Relaxed crystal structures

MnRh2Hg (P21/m), relaxed in r2SCAN:
{"group": "P2_1/m", "cell": {"a": 2.869, "b": 2.892, "c": 15.196, "beta": 95.31}, "sites": [["Mn", "2e", 0.1626, 0.25, 0.3301], ["Rh", "2e", 0.2852, 0.25, 0.5596], ["Rh", "2e", 0.3834, 0.25, 0.7746], ["Hg", "2e", 0.0481, 0.25, 0.0903]]}

ScRh2Hg2 (Cmmm), no spin, relaxed in r2SCAN:
{"group": "Cmmm", "cell": {"a": 3.164, "b": 18.358, "c": 3.172}, "sites": [["Sc", "2a", 0, 0, 0], ["Rh", "4j", 0, 0.416, 0.5], ["Hg", "4i", 0, 0.1805, 0]]}

Mn3Rh2AuHg2 (Pmm2), relaxed in r2SCAN:
{"group": "Pmm2", "cell": {"a": 2.912, "b": 2.924, "c": 15.97}, "sites": [["Mn", "1a", 0, 0, 0], ["Mn", "1a", 0, 0, 0.206], ["Mn", "1a", 0, 0, 0.4127], ["Rh", "1d", 0.5, 0.5, 0.1002], ["Rh", "1d", 0.5, 0.5, 0.3106], ["Au", "1d", 0.5, 0.5, 0.5298], ["Hg", "1b", 0, 0.5, 0.6904], ["Hg", "1d", 0.5, 0.5, 0.864]]}

Mn4Rh3Pd2Hg3 (Pmmm), relaxed in r2SCAN:
{"group": "Pmmm", "cell": {"a": 3.013, "b": 3.006, "c": 21.887}, "sites": [["Rh", "1a", 0, 0, 0], ["Mn", "2t", 0.5, 0.5, 0.0708], ["Rh", "2q", 0, 0, 0.1422], ["Mn", "2t", 0.5, 0.5, 0.212], ["Pd", "2q", 0, 0, 0.287], ["Hg", "2t", 0.5, 0.5, 0.3758], ["Hg", "1g", 0, 0.5, 0.5]]}

Mn2Fe2Rh5Hg3 (Pmmm), relaxed in r2SCAN:
{"group": "Pmmm", "cell": {"a": 3.016, "b": 3.017, "c": 21.214}, "sites": [["Rh", "1a", 0, 0, 0], ["Mn", "2t", 0.5, 0.5, 0.0711], ["Rh", "2q", 0, 0, 0.1446], ["Fe", "2t", 0.5, 0.5, 0.2142], ["Rh", "2q", 0, 0, 0.2803], ["Hg", "2t", 0.5, 0.5, 0.3716], ["Hg", "1g", 0, 0.5, 0.5]]}

Mn2Fe2Rh5Hg3 (Pmm2), relaxed in r2SCAN:
{"group": "Pmm2", "cell": {"a": 3.024, "b": 3.022, "c": 21.175}, "sites": [["Rh", "1a", 0, 0, 0], ["Fe", "1d", 0.5, 0.5, 0.0684], ["Rh", "1a", 0, 0, 0.137], ["Mn", "1d", 0.5, 0.5, 0.2116], ["Rh", "1a", 0, 0, 0.2796], ["Hg", "1d", 0.5, 0.5, 0.3694], ["Hg", "1b", 0, 0.5, 0.4973], ["Hg", "1d", 0.5, 0.5, 0.6253], ["Rh", "1a", 0, 0, 0.7163], ["Fe", "1d", 0.5, 0.5, 0.7826], ["Rh", "1a", 0, 0, 0.852], ["Mn", "1d", 0.5, 0.5, 0.9254]]}

Mn3FeRh4PdHg3 (Pmm2), relaxed in r2SCAN:
{"group": "Pmm2", "cell": {"a": 3.038, "b": 3.029, "c": 21.292}, "sites": [["Rh", "1a", 0, 0, 0], ["Mn", "1d", 0.5, 0.5, 0.0704], ["Rh", "1a", 0, 0, 0.1412], ["Mn", "1d", 0.5, 0.5, 0.2117], ["Pd", "1a", 0, 0, 0.2858], ["Hg", "1d", 0.5, 0.5, 0.3773], ["Hg", "1b", 0, 0.5, 0.5045], ["Hg", "1d", 0.5, 0.5, 0.6317], ["Rh", "1a", 0, 0, 0.722], ["Fe", "1d", 0.5, 0.5, 0.7874], ["Rh", "1a", 0, 0, 0.8566], ["Mn", "1d", 0.5, 0.5, 0.9293]]}

Mn4Rh3Pd2Cd3 (P4/mmm), relaxed in r2SCAN:
{"group": "P4/mmm", "cell": {"a": 2.992, "c": 21.251}, "sites": [["Rh", "1a", 0, 0, 0], ["Mn", "2h", 0.5, 0.5, 0.0738], ["Rh", "2g", 0, 0, 0.1478], ["Mn", "2h", 0.5, 0.5, 0.2213], ["Pd", "2g", 0, 0, 0.2999], ["Cd", "2h", 0.5, 0.5, 0.3879], ["Cd", "1b", 0, 0, 0.5]]}

Mn2Fe2Rh5Hg3 (I-4m2), relaxed in r2SCAN:
{"group": "I-4m2", "cell": {"a": 3.016, "c": 42.385}, "sites": [["Rh", "2a", 0, 0, 0], ["Mn", "4e", 0, 0, 0.4644], ["Rh", "4e", 0, 0, 0.0724], ["Fe", "4e", 0, 0, 0.3928], ["Rh", "4e", 0, 0, 0.1403], ["Hg", "4e", 0, 0, 0.314], ["Hg", "2c", 0, 0.5, 0.25]]}

Mn2Fe2Rh5Hg3 (Cmme), relaxed in r2SCAN:
{"group": "Cmme", "cell": {"a": 6.051, "b": 6.056, "c": 21.131}, "sites": [["Rh", "4a", 0.25, 0, 0], ["Mn", "4g", 0, 0.25, 0.0712], ["Fe", "4g", 0, 0.25, 0.9287], ["Rh", "8l", 0.25, 0, 0.1418], ["Fe", "4g", 0, 0.25, 0.2139], ["Mn", "4g", 0, 0.25, 0.7861], ["Rh", "8l", 0.25, 0, 0.2813], ["Hg", "4g", 0, 0.25, 0.3717], ["Hg", "4g", 0, 0.25, 0.6288], ["Hg", "4f", 0.25, 0.25, 0.5]]}

Mn2Fe2Rh5Hg3 (P4/mmm), relaxed in r2SCAN:
{"group": "P4/mmm", "cell": {"a": 4.341, "c": 21.351}, "sites": [["Rh", "1a", 0, 0, 0], ["Rh", "1c", 0.5, 0.5, 0], ["Mn", "4i", 0, 0.5, 0.0694], ["Rh", "2g", 0, 0, 0.1415], ["Rh", "2h", 0.5, 0.5, 0.1451], ["Fe", "4i", 0, 0.5, 0.2089], ["Rh", "2g", 0, 0, 0.2711], ["Hg", "4i", 0, 0.5, 0.3484], ["Rh", "2g", 0, 0, 0.4245], ["Hg", "2e", 0, 0.5, 0.5]]}
